Relaxed structures from a DFT study of Mo on Si's site in free-standing monolayer MoSi2N4

They can include metastable forms and reference structures, such as a clean host or a free molecule. Learned potentials proposed many of the starting structures, and made any amorphous part.

A slab (Mo37N144Si71, charge -1, net moment 3 μB), relaxed in r2SCAN+rVV10:
252
Lattice="17.3378 0 0 -8.6689 15.015 0 0 0 23" pbc="T T F"
N 1.445 0.834 7.924
N 4.333 0.833 7.916
N 7.223 0.834 7.911
N 10.115 0.834 7.911
N 13.005 0.835 7.919
N 15.891 0.834 7.921
N -0.001 3.337 7.924
N 2.887 3.336 7.922
N 5.776 3.336 7.913
N 8.669 3.337 7.905
N 11.562 3.337 7.912
N 14.451 3.336 7.925
N -1.444 5.837 7.922
N 1.443 5.839 7.916
N 4.332 5.837 7.913
N 7.223 5.839 7.902
N 10.115 5.839 7.902
N 13.006 5.838 7.913
N -2.889 8.34 7.913
N 0 8.34 7.917
N 2.889 8.341 7.911
N 5.779 8.342 7.905
N 8.669 8.343 7.902
N 11.559 8.342 7.906
N -4.336 10.846 7.913
N -1.446 10.844 7.914
N 1.445 10.844 7.913
N 4.335 10.846 7.911
N 7.225 10.848 7.912
N 10.113 10.848 7.913
N -5.781 13.35 7.922
N -2.892 13.348 7.917
N 0 13.347 7.913
N 2.891 13.348 7.915
N 5.78 13.349 7.919
N 8.669 13.35 7.925
Si -0.001 1.668 8.426
Si 2.89 1.667 8.426
Si 5.777 1.668 8.418
Si 8.669 1.668 8.411
Si 11.56 1.668 8.417
Si 14.449 1.668 8.429
Si -1.443 4.17 8.433
Si 1.444 4.172 8.426
Si 4.332 4.17 8.422
Si 7.223 4.171 8.408
Si 10.115 4.171 8.408
Si 13.006 4.17 8.422
Si -2.888 6.672 8.42
Si 0 6.672 8.425
Si 2.888 6.672 8.418
Si 5.778 6.673 8.408
Si 8.669 6.674 8.403
Si 11.559 6.673 8.408
Si -4.334 9.176 8.411
Si -1.445 9.175 8.418
Si 1.445 9.175 8.417
Si 4.334 9.176 8.411
Si 7.224 9.177 8.408
Si 10.114 9.177 8.408
Si -5.78 11.681 8.42
Si -2.891 11.679 8.418
Si 0 11.679 8.417
Si 2.89 11.679 8.416
Si 5.78 11.68 8.417
Si 8.669 11.682 8.422
Si -7.224 14.183 8.433
Si -4.336 14.183 8.425
Si -1.446 14.182 8.417
Si 1.445 14.181 8.416
Si 4.336 14.182 8.423
Si 7.224 14.183 8.429
N 5.777 1.668 10.148
N 8.669 1.668 10.141
N 11.56 1.668 10.147
N 7.223 4.172 10.138
N 10.115 4.172 10.138
N 2.888 6.672 10.148
N 5.78 6.672 10.139
N 8.669 6.674 10.134
N 11.559 6.673 10.138
N -4.333 9.177 10.142
N -1.444 9.176 10.148
N 1.444 9.175 10.148
N 4.333 9.176 10.141
N 7.225 9.177 10.138
N 10.113 9.177 10.138
N -2.89 11.68 10.148
N 0 11.679 10.148
N 2.889 11.679 10.147
N 5.779 11.68 10.148
N -1.446 14.181 10.148
N 1.445 14.181 10.147
N -0.006 1.665 10.152
N 2.898 1.662 10.155
N 14.447 1.668 10.16
N -1.444 4.172 10.165
N 1.443 4.181 10.155
N 4.331 4.169 10.153
N 13.008 4.17 10.153
N -2.888 6.671 10.15
N 0 6.67 10.156
N -5.781 11.682 10.15
N 8.67 11.683 10.153
N -7.223 14.181 10.165
N -4.338 14.183 10.156
N 4.336 14.182 10.154
N 7.222 14.18 10.16
Mo 2.889 0.002 11.413
Mo 5.779 0.001 11.395
Mo 8.668 0.001 11.39
Mo 11.557 0.001 11.394
Mo 14.448 0 11.409
Mo 1.453 2.508 11.378
Mo 4.335 2.501 11.403
Mo 7.225 2.505 11.384
Mo 10.112 2.505 11.384
Mo 13.001 2.502 11.4
Mo 15.885 2.504 11.407
Mo -2.888 5.006 11.406
Mo 0.001 5.004 11.413
Mo 2.889 5.006 11.403
Mo 5.779 5.005 11.388
Mo 8.669 5.007 11.38
Mo 11.558 5.006 11.386
Mo -1.445 7.508 11.396
Mo 1.446 7.507 11.395
Mo 4.337 7.508 11.384
Mo 7.226 7.507 11.38
Mo 10.113 7.508 11.38
Mo 13.001 7.508 11.384
Mo -5.78 10.008 11.384
Mo -2.89 10.01 11.391
Mo 0 10.01 11.393
Mo 2.89 10.01 11.39
Mo 5.78 10.008 11.384
Mo 8.669 10.01 11.386
Mo -7.223 12.514 11.406
Mo -4.334 12.513 11.396
Mo -1.445 12.513 11.393
Mo 1.445 12.513 11.392
Mo 4.334 12.512 11.395
Mo 7.222 12.511 11.4
Mo 8.666 15.008 11.407
N 0.013 1.676 12.592
N 5.791 1.674 12.632
N 8.668 1.673 12.628
N 11.545 1.673 12.632
N 4.341 4.175 12.645
N 7.229 4.175 12.626
N 10.111 4.175 12.626
N 12.996 4.174 12.639
N -2.9 6.684 12.634
N 0 6.678 12.645
N 2.9 6.682 12.632
N 5.785 6.676 12.626
N 8.67 6.674 12.624
N 11.554 6.675 12.627
N -4.338 9.174 12.628
N -1.446 9.178 12.638
N 1.447 9.178 12.637
N 4.338 9.173 12.628
N 7.225 9.172 12.626
N 10.113 9.172 12.627
N -5.776 11.665 12.634
N -2.889 11.677 12.638
N 0 11.679 12.637
N 2.888 11.676 12.636
N 5.776 11.665 12.632
N 8.668 11.671 12.639
N -4.33 14.179 12.645
N -1.443 14.182 12.637
N 1.442 14.181 12.636
N 4.329 14.178 12.644
N 2.883 1.672 12.658
N 14.438 1.668 12.658
N -1.443 4.174 12.676
N 1.444 4.164 12.658
N -7.22 14.181 12.676
N 7.218 14.173 12.658
Si 14.412 1.644 14.413
Si 2.883 1.679 14.42
Si 5.794 1.672 14.367
Si 8.665 1.67 14.362
Si 11.532 1.669 14.367
Si -1.47 4.229 14.434
Si 1.451 4.16 14.42
Si 4.351 4.181 14.387
Si 7.231 4.175 14.359
Si 10.111 4.174 14.36
Si 12.997 4.171 14.374
Si -2.906 6.7 14.367
Si 0.009 6.677 14.386
Si 2.9 6.684 14.368
Si 5.786 6.678 14.36
Si 8.67 6.674 14.357
Si 11.554 6.674 14.36
Si -4.335 9.176 14.362
Si -1.443 9.179 14.373
Si 1.446 9.177 14.372
Si 4.334 9.172 14.362
Si 7.225 9.172 14.36
Si 10.112 9.172 14.36
Si -5.765 11.652 14.367
Si -2.886 11.679 14.373
Si 0 11.679 14.371
Si 2.886 11.675 14.371
Si 5.766 11.655 14.367
Si 8.665 11.673 14.374
Si -7.187 14.13 14.435
Si -4.327 14.187 14.385
Si -1.443 14.182 14.372
Si 1.44 14.18 14.371
Si 4.324 14.175 14.385
Si 7.185 14.163 14.413
Mo 0.106 1.73 14.496
N 4.38 0.841 14.861
N 7.235 0.835 14.866
N 10.094 0.833 14.866
N 12.937 0.828 14.874
N 5.802 3.342 14.865
N 8.672 3.34 14.86
N 11.545 3.34 14.864
N 14.425 3.341 14.887
N 2.938 3.365 14.93
N 7.23 5.843 14.858
N 10.111 5.842 14.859
N 12.994 5.847 14.863
N -1.475 5.909 14.879
N 1.473 5.876 14.862
N 4.351 5.857 14.865
N 5.783 8.343 14.86
N 8.669 8.338 14.859
N 11.556 8.341 14.86
N -2.897 8.36 14.868
N 0.002 8.354 14.873
N 2.895 8.352 14.866
N -4.323 10.829 14.868
N -1.442 10.846 14.871
N 1.442 10.844 14.87
N 4.323 10.829 14.866
N 7.22 10.831 14.864
N 10.116 10.832 14.863
N -5.734 13.286 14.879
N -2.878 13.343 14.873
N -0.001 13.345 14.87
N 2.875 13.338 14.872
N 5.741 13.293 14.874
N 8.661 13.325 14.887
N 15.684 0.714 15
N 1.678 0.667 15.098
N -0.029 3.622 15.098

A slab (Mo37N144Si71, charge -1, net moment 1 μB), relaxed in r2SCAN+rVV10:
252
Lattice="17.3378 0 0 -8.6689 15.015 0 0 0 23" pbc="T T F"
N 1.447 0.833 7.924
N 4.333 0.833 7.927
N 7.223 0.834 7.922
N 10.114 0.834 7.922
N 13.003 0.833 7.926
N 15.89 0.833 7.927
N -0.001 3.339 7.927
N 2.886 3.335 7.931
N 5.776 3.336 7.922
N 8.669 3.336 7.916
N 11.561 3.336 7.924
N 14.449 3.336 7.931
N -1.445 5.839 7.926
N 1.443 5.838 7.928
N 4.331 5.837 7.921
N 7.223 5.839 7.912
N 10.114 5.839 7.913
N 13.005 5.837 7.924
N -2.89 8.34 7.923
N -0.001 8.34 7.927
N 2.888 8.341 7.921
N 5.778 8.342 7.914
N 8.668 8.343 7.912
N 11.558 8.342 7.916
N -4.335 10.845 7.922
N -1.446 10.844 7.924
N 1.444 10.844 7.924
N 4.334 10.846 7.921
N 7.224 10.847 7.921
N 10.112 10.847 7.922
N -5.78 13.348 7.927
N -2.891 13.347 7.926
N 0 13.347 7.924
N 2.89 13.348 7.927
N 5.779 13.348 7.928
N 8.668 13.349 7.931
Si 0 1.668 8.425
Si 2.889 1.667 8.433
Si 5.778 1.668 8.427
Si 8.669 1.668 8.422
Si 11.559 1.668 8.429
Si 14.447 1.667 8.434
Si -1.445 4.172 8.434
Si 1.443 4.171 8.436
Si 4.332 4.17 8.43
Si 7.223 4.17 8.418
Si 10.114 4.171 8.42
Si 13.004 4.17 8.434
Si -2.889 6.672 8.429
Si -0.001 6.672 8.434
Si 2.887 6.672 8.427
Si 5.778 6.673 8.417
Si 8.668 6.673 8.414
Si 11.559 6.672 8.42
Si -4.335 9.176 8.422
Si -1.446 9.175 8.428
Si 1.444 9.175 8.427
Si 4.333 9.176 8.42
Si 7.224 9.177 8.417
Si 10.113 9.177 8.418
Si -5.78 11.679 8.427
Si -2.891 11.678 8.427
Si -0.001 11.678 8.427
Si 2.889 11.679 8.427
Si 5.779 11.68 8.427
Si 8.668 11.681 8.43
Si -7.224 14.181 8.433
Si -4.336 14.181 8.433
Si -1.446 14.181 8.427
Si 1.445 14.181 8.428
Si 4.335 14.182 8.434
Si 7.222 14.182 8.436
N 0.004 1.666 10.148
N 7.222 4.171 10.148
N 10.114 4.172 10.15
N 5.778 6.672 10.147
N 8.668 6.673 10.144
N 4.332 9.177 10.15
N 7.224 9.176 10.147
N 10.112 9.177 10.148
N 2.894 1.667 10.165
N 5.777 1.667 10.158
N 8.668 1.667 10.152
N 11.56 1.669 10.16
N 14.439 1.665 10.164
N -1.447 4.18 10.164
N 1.445 4.175 10.168
N 4.33 4.169 10.161
N 13.006 4.169 10.165
N -2.89 6.671 10.16
N -0.001 6.669 10.166
N 2.887 6.672 10.158
N 11.558 6.672 10.15
N -4.334 9.176 10.152
N -1.445 9.175 10.158
N 1.443 9.175 10.158
N -5.78 11.68 10.158
N -2.89 11.679 10.158
N -0.001 11.678 10.158
N 2.889 11.68 10.158
N 5.779 11.681 10.158
N 8.668 11.683 10.161
N -7.221 14.177 10.165
N -4.337 14.182 10.164
N -1.446 14.18 10.158
N 1.445 14.181 10.158
N 4.337 14.183 10.166
N 7.22 14.178 10.168
Mo 2.888 0 11.419
Mo 5.779 0 11.405
Mo 8.669 0.001 11.4
Mo 11.558 0.001 11.406
Mo 14.449 0.003 11.422
Mo 1.459 2.507 11.402
Mo 4.336 2.501 11.411
Mo 7.225 2.504 11.395
Mo 10.112 2.504 11.396
Mo 13.002 2.501 11.415
Mo 15.88 2.51 11.386
Mo -2.89 5.006 11.416
Mo -0.002 5.002 11.423
Mo 2.889 5.007 11.412
Mo 5.779 5.005 11.395
Mo 8.668 5.006 11.391
Mo 11.557 5.005 11.4
Mo -1.447 7.506 11.406
Mo 1.444 7.507 11.405
Mo 4.336 7.508 11.393
Mo 7.224 7.507 11.389
Mo 10.111 7.507 11.391
Mo 13 7.507 11.396
Mo -2.891 10.009 11.4
Mo -0.001 10.01 11.403
Mo 2.889 10.01 11.4
Mo 5.779 10.008 11.393
Mo 8.668 10.01 11.395
Mo 11.557 10.008 11.395
Mo -7.222 12.512 11.411
Mo -4.335 12.512 11.405
Mo -1.445 12.512 11.403
Mo 1.444 12.513 11.403
Mo 4.334 12.513 11.405
Mo 7.222 12.512 11.412
Mo 8.672 15 11.401
N 0.003 1.666 12.556
N 5.79 1.672 12.643
N 8.668 1.672 12.64
N 11.546 1.673 12.644
N 4.341 4.174 12.647
N 7.225 4.174 12.636
N 10.107 4.175 12.637
N -2.9 6.681 12.645
N 2.9 6.683 12.642
N 5.782 6.675 12.635
N 8.667 6.674 12.634
N 11.551 6.677 12.637
N -4.338 9.174 12.64
N -1.447 9.177 12.647
N 1.445 9.177 12.647
N 4.337 9.174 12.637
N 7.224 9.172 12.635
N 10.111 9.172 12.636
N -5.777 11.667 12.643
N -2.89 11.676 12.647
N -0.001 11.678 12.647
N 2.888 11.677 12.647
N 5.775 11.664 12.641
N 8.669 11.67 12.647
N -1.443 14.181 12.647
N 1.442 14.182 12.647
N 2.893 1.667 12.673
N 14.453 1.673 12.673
N -1.446 4.163 12.673
N 1.446 4.173 12.679
N 12.996 4.175 12.658
N -0.001 6.676 12.654
N -7.222 14.178 12.672
N -4.331 14.178 12.654
N 4.331 14.179 12.654
N 7.222 14.179 12.679
Si 2.909 1.647 14.436
Mo -0.112 1.729 14.409
Si 5.799 1.668 14.378
Si 8.671 1.67 14.374
Si 11.547 1.671 14.381
Si 14.466 1.688 14.443
Si -1.452 4.142 14.444
Si 1.475 4.227 14.441
Si 4.342 4.171 14.383
Si 7.225 4.173 14.37
Si 10.104 4.174 14.371
Si 12.982 4.183 14.402
Si -2.898 6.681 14.381
Si -0.011 6.673 14.396
Si 2.905 6.7 14.375
Si 5.783 6.674 14.369
Si 8.667 6.674 14.367
Si 11.551 6.679 14.371
Si -4.335 9.173 14.374
Si -1.447 9.176 14.383
Si 1.442 9.178 14.382
Si 4.334 9.175 14.37
Si 7.225 9.172 14.369
Si 10.112 9.173 14.37
Si -5.77 11.661 14.378
Si -2.887 11.675 14.382
Si -0.001 11.678 14.382
Si 2.886 11.679 14.382
Si 5.763 11.651 14.375
Si 8.672 11.672 14.383
Si 7.189 14.125 14.44
Si -7.196 14.175 14.436
Si -4.327 14.176 14.394
Si -1.441 14.18 14.382
Si 1.443 14.182 14.382
Si 4.328 14.189 14.396
N 4.39 0.828 14.883
N 7.238 0.833 14.877
N 10.101 0.834 14.877
N 12.963 0.842 14.875
N 2.915 3.344 14.898
N 5.792 3.34 14.874
N 8.664 3.339 14.871
N 11.532 3.342 14.877
N 4.344 5.847 14.871
N 7.226 5.841 14.869
N 10.106 5.843 14.869
N -1.472 5.868 14.874
N 1.476 5.908 14.885
N 12.985 5.859 14.877
N 5.781 8.341 14.868
N 8.667 8.338 14.869
N 11.553 8.344 14.871
N -2.896 8.351 14.877
N -0.003 8.352 14.881
N 2.897 8.359 14.877
N -4.327 10.832 14.877
N -1.444 10.844 14.88
N 1.441 10.845 14.88
N 4.322 10.828 14.877
N 7.221 10.831 14.871
N 10.117 10.832 14.874
N -5.747 13.301 14.883
N -2.878 13.339 14.882
N 0 13.345 14.88
N 2.879 13.343 14.881
N 5.734 13.284 14.885
N 8.675 13.321 14.897
N 1.625 0.731 15.046
N 14.388 3.371 14.955
N 15.677 0.663 15.088
N 0.041 3.606 15.088

A slab (Mo37N144Si71, charge -1, net moment 3 μB), relaxed in r2SCAN+rVV10:
252
Lattice="17.3378 0 0 -8.6689 15.015 0 0 0 23" pbc="T T F"
N 1.446 0.833 7.662
N 4.332 0.835 7.667
N 7.223 0.835 7.661
N 10.114 0.835 7.661
N 13.005 0.835 7.667
N 15.891 0.833 7.663
N 0 3.339 7.662
N 2.887 3.336 7.672
N 5.777 3.337 7.663
N 8.668 3.337 7.66
N 11.56 3.337 7.663
N 14.45 3.336 7.672
N -1.445 5.837 7.667
N 1.444 5.837 7.667
N 4.333 5.838 7.663
N 7.223 5.839 7.658
N 10.114 5.839 7.658
N 13.004 5.838 7.663
N -2.89 8.341 7.661
N 0 8.34 7.663
N 2.889 8.341 7.661
N 5.779 8.342 7.66
N 8.668 8.342 7.658
N 11.558 8.342 7.66
N -4.336 10.845 7.661
N -1.445 10.844 7.662
N 1.445 10.844 7.662
N 4.335 10.845 7.661
N 7.224 10.846 7.663
N 10.112 10.846 7.663
N -5.781 13.348 7.667
N -2.891 13.348 7.663
N 0 13.347 7.662
N 2.89 13.348 7.663
N 5.78 13.348 7.667
N 8.668 13.349 7.672
Si 0 1.669 8.161
Si 2.886 1.668 8.18
Si 5.776 1.668 8.166
Si 8.668 1.668 8.162
Si 11.561 1.668 8.167
Si 14.451 1.668 8.18
Si -1.443 4.169 8.18
Si 1.442 4.169 8.18
Si 4.331 4.169 8.17
Si 7.222 4.171 8.162
Si 10.115 4.171 8.162
Si 13.006 4.169 8.17
Si -2.888 6.671 8.166
Si 0 6.671 8.17
Si 2.888 6.671 8.166
Si 5.778 6.673 8.162
Si 8.668 6.673 8.16
Si 11.559 6.673 8.162
Si -4.335 9.176 8.162
Si -1.445 9.175 8.164
Si 1.444 9.175 8.164
Si 4.334 9.176 8.162
Si 7.224 9.177 8.162
Si 10.113 9.177 8.162
Si -5.781 11.681 8.166
Si -2.891 11.679 8.164
Si 0 11.678 8.164
Si 2.89 11.679 8.164
Si 5.78 11.681 8.166
Si 8.668 11.682 8.169
Si -7.225 14.184 8.18
Si -4.337 14.182 8.169
Si -1.446 14.181 8.164
Si 1.445 14.181 8.164
Si 4.336 14.182 8.17
Si 7.225 14.184 8.18
N 0 1.669 9.885
N 2.884 1.665 9.909
N 5.776 1.669 9.897
N 8.668 1.668 9.893
N 11.56 1.669 9.897
N 14.453 1.665 9.909
N -1.44 4.168 9.909
N 1.439 4.168 9.909
N 4.331 4.169 9.901
N 7.223 4.172 9.893
N 10.114 4.172 9.893
N 13.006 4.169 9.901
N -2.889 6.671 9.897
N 0 6.673 9.9
N 2.888 6.671 9.897
N 5.779 6.672 9.893
N 8.668 6.673 9.891
N 11.558 6.672 9.893
N -4.334 9.176 9.893
N -1.445 9.176 9.896
N 1.444 9.176 9.896
N 4.334 9.176 9.893
N 7.225 9.176 9.893
N 10.112 9.176 9.893
N -5.781 11.68 9.897
N -2.89 11.679 9.896
N 0 11.679 9.896
N 2.889 11.679 9.896
N 5.78 11.68 9.897
N 8.669 11.682 9.9
N -7.224 14.187 9.909
N -4.335 14.181 9.9
N -1.445 14.181 9.896
N 1.444 14.181 9.896
N 4.334 14.181 9.9
N 7.224 14.187 9.909
Mo 5.779 0 11.142
Mo 8.668 0 11.139
Mo 11.558 0 11.142
Mo 4.331 2.502 11.147
Mo 7.224 2.503 11.137
Mo 10.113 2.503 11.137
Mo 13.006 2.502 11.147
Mo -2.888 5.002 11.147
Mo 2.887 5.002 11.147
Mo 5.777 5.004 11.14
Mo 8.668 5.006 11.137
Mo 11.56 5.004 11.14
Mo -4.336 7.507 11.136
Mo -1.446 7.508 11.142
Mo 1.445 7.508 11.142
Mo 4.335 7.507 11.136
Mo 7.224 7.507 11.137
Mo 10.113 7.507 11.137
Mo -5.78 10.01 11.136
Mo -2.89 10.01 11.139
Mo 0 10.01 11.141
Mo 2.889 10.01 11.139
Mo 5.78 10.01 11.136
Mo 8.668 10.012 11.14
Mo -7.226 12.516 11.147
Mo -4.335 12.512 11.142
Mo -1.445 12.513 11.141
Mo 1.444 12.513 11.141
Mo 4.334 12.512 11.142
Mo 7.225 12.516 11.147
Mo 0 0.029 11.158
Mo 2.889 0 11.152
Mo 14.448 0 11.152
Mo -1.42 2.488 11.158
Mo 1.419 2.488 11.158
Mo 0 5.005 11.152
N 0 1.668 12.364
N 2.882 1.662 12.403
N 5.787 1.671 12.382
N 8.668 1.671 12.381
N 11.55 1.671 12.382
N 14.455 1.662 12.403
N -1.436 4.168 12.402
N 1.435 4.168 12.402
N 4.333 4.171 12.39
N 7.225 4.172 12.382
N 10.112 4.172 12.382
N 13.004 4.17 12.39
N -2.897 6.679 12.382
N 0 6.68 12.389
N 2.896 6.679 12.382
N 5.78 6.674 12.382
N 8.669 6.673 12.381
N 11.557 6.674 12.382
N -4.337 9.175 12.381
N -1.446 9.178 12.386
N 1.445 9.178 12.386
N 4.336 9.175 12.381
N 7.224 9.175 12.382
N 10.113 9.175 12.382
N -5.778 11.67 12.382
N -2.889 11.677 12.386
N 0 11.679 12.386
N 2.888 11.677 12.386
N 5.777 11.67 12.382
N 8.669 11.679 12.39
N -7.222 14.191 12.402
N -4.329 14.178 12.389
N -1.443 14.181 12.386
N 1.443 14.181 12.386
N 4.328 14.178 12.389
N 7.221 14.19 12.402
Si 2.909 1.656 14.128
Si 5.794 1.668 14.114
Si 8.669 1.669 14.113
Si 11.543 1.668 14.114
Si 14.428 1.656 14.128
Si -1.445 4.195 14.128
Si 1.444 4.195 14.128
Si 4.331 4.169 14.124
Si 7.224 4.172 14.114
Si 10.113 4.172 14.114
Si 13.006 4.169 14.124
Si -2.897 6.687 14.113
Si 0 6.682 14.125
Si 2.896 6.687 14.113
Si 5.78 6.673 14.114
Si 8.669 6.673 14.113
Si 11.557 6.673 14.114
Si -4.335 9.176 14.113
Si -1.446 9.179 14.119
Si 1.445 9.179 14.119
Si 4.335 9.176 14.113
Si 7.225 9.175 14.114
Si 10.112 9.175 14.114
Si -5.771 11.666 14.113
Si -2.888 11.677 14.119
Si 0 11.679 14.119
Si 2.887 11.677 14.119
Si 5.771 11.666 14.113
Si 8.669 11.682 14.123
Si -7.204 14.17 14.129
Si -4.327 14.177 14.125
Si -1.442 14.18 14.119
Si 1.442 14.18 14.119
Si 4.327 14.177 14.125
Si 7.203 14.17 14.128
N 4.375 0.831 14.614
N 7.235 0.833 14.618
N 10.103 0.833 14.618
N 12.962 0.831 14.614
N 2.887 3.336 14.632
N 5.784 3.338 14.617
N 8.669 3.338 14.615
N 11.554 3.338 14.618
N 14.45 3.336 14.632
N 4.338 5.843 14.617
N 7.225 5.84 14.616
N 10.112 5.84 14.616
N 13 5.843 14.617
N -1.463 5.877 14.614
N 1.462 5.877 14.614
N 5.78 8.341 14.614
N 8.669 8.34 14.615
N 11.557 8.341 14.614
N -2.894 8.352 14.618
N 0 8.353 14.622
N 2.894 8.352 14.618
N -4.328 10.836 14.618
N -1.443 10.845 14.62
N 1.443 10.845 14.62
N 4.328 10.836 14.618
N 7.223 10.84 14.617
N 10.115 10.839 14.617
N -5.756 13.313 14.614
N -2.88 13.341 14.622
N 0 13.345 14.62
N 2.88 13.341 14.622
N 5.755 13.313 14.614
N 8.669 13.349 14.632
N 1.636 0.724 14.788
N 15.702 0.724 14.788
N 0 3.558 14.787
Mo -0.001 1.669 15.342
